Crystal record: Sr2BN2H (R-3m)

Sr2BN2H was built from Ba2BN2H (R-3m; itself a constructed crystal) by replacing Ba by Sr.

How was it computed?
Structure relaxed by HSE06 in the program VASP. Relaxed separately: r2SCAN (VASP), the machine-learned potential PET-MAD-S 1.6 and PBEsol (Quantum ESPRESSO).

Computing times, on virtual CPUs of a shared Intel Xeon server
Method | k-points | One run
HSE06 (VASP) | 4×4×4 | not given
PBEsol (Quantum ESPRESSO) | 7×7×7 | 87 s on 1 CPU
r2SCAN (VASP) | 7×7×7 | not given
HLE17 (VASP) | 7×7×7 | not given
M06-SX (VASP) | 4×4×4 | not given
HSE06+BSE (VASP) | 7×7×7 | not given
PET-MAD-S 1.6 | n/a | under 1 s on 1 CPU
One run is the wall time to compute the 6-atom cell from scratch, at fixed geometry with those k-points, plus any analysis of its bands, orbitals and charges, which differs between methods. Semilocal runs correct the energies, forces and stresses of HSE06 (VASP) for a coarse k-mesh, and a single run's time leaves them out. The time of a method with +BSE in its name includes its semilocal bands and screening, but not the run whose gap it borrows.

The HSE06 k-mesh is coarse, which can put its gap about 0.05 eV off.

What does the calculation predict?
Property | Method and value
Band gap (eV) | HSE06 gives 4.05, r2SCAN gives 3.31, PBEsol gives 2.92
Formation energy (eV/atom) | HSE06 gives −0.973, r2SCAN gives −1.099, PET-MAD-S 1.6 gives −1.085, PBEsol gives −0.974
Volume per atom (Å³) | HSE06 gives 18.70, r2SCAN gives 18.69, PET-MAD-S 1.6 gives 18.50, PBEsol gives 18.12
Mean static permittivity | PBEsol gives 10.4
Bulk modulus (GPa) | PET-MAD-S 1.6 gives 38, PBEsol gives 41
Harmonic-mean electron mass (m_e) | PBEsol gives 0.465
Mean electronic permittivity | PBEsol gives 3.79

In HSE06 the valence edge is mainly N p. Excitons were added by the Bethe-Salpeter equation (HSE06+BSE, in VASP), on r2SCAN bands moved rigidly to the gap of HSE06. In tests, such excitons' binding energies lay 10 to 90% above those of published calculations. The ions are held still. In a polar crystal their screening weakens the real binding, at times severalfold if it is well under 1 eV. The equation's k-mesh and limited bands can put its refractive index 5% off, or 10% near the absorption edge. HSE06's gap is often 1 to 3 eV too narrow in a wide-gap crystal, and about 1 eV in a thin film, which puts the excitons too low by as much, and an index up to 15% too high. In HSE06+BSE, the lowest direct exciton's binding energy is 0.81 eV and the mean refractive index at 589 nm is 2.07. The binding energy counts from the smallest direct gap, and that exciton is dark or weak.

What is known of its stability?
At 0 K, PBEsol finds no imaginary vibration at the zone centre.

Where are the atoms?
data_Sr2BN2H
_symmetry_space_group_name_H-M 'R-3m'
_symmetry_Int_Tables_number 166
_cell_length_a 4.034
_cell_length_b 4.034
_cell_length_c 23.887
_cell_angle_alpha 90
_cell_angle_beta 90
_cell_angle_gamma 120
loop_
_atom_site_label
_atom_site_fract_x
_atom_site_fract_y
_atom_site_fract_z
H1 0 0 0.5
B1 0 0 0
N1 0 0 0.056
Sr1 0 0 0.2411

Sr has 3 H at 2.93 and 3 N at 2.49 Å.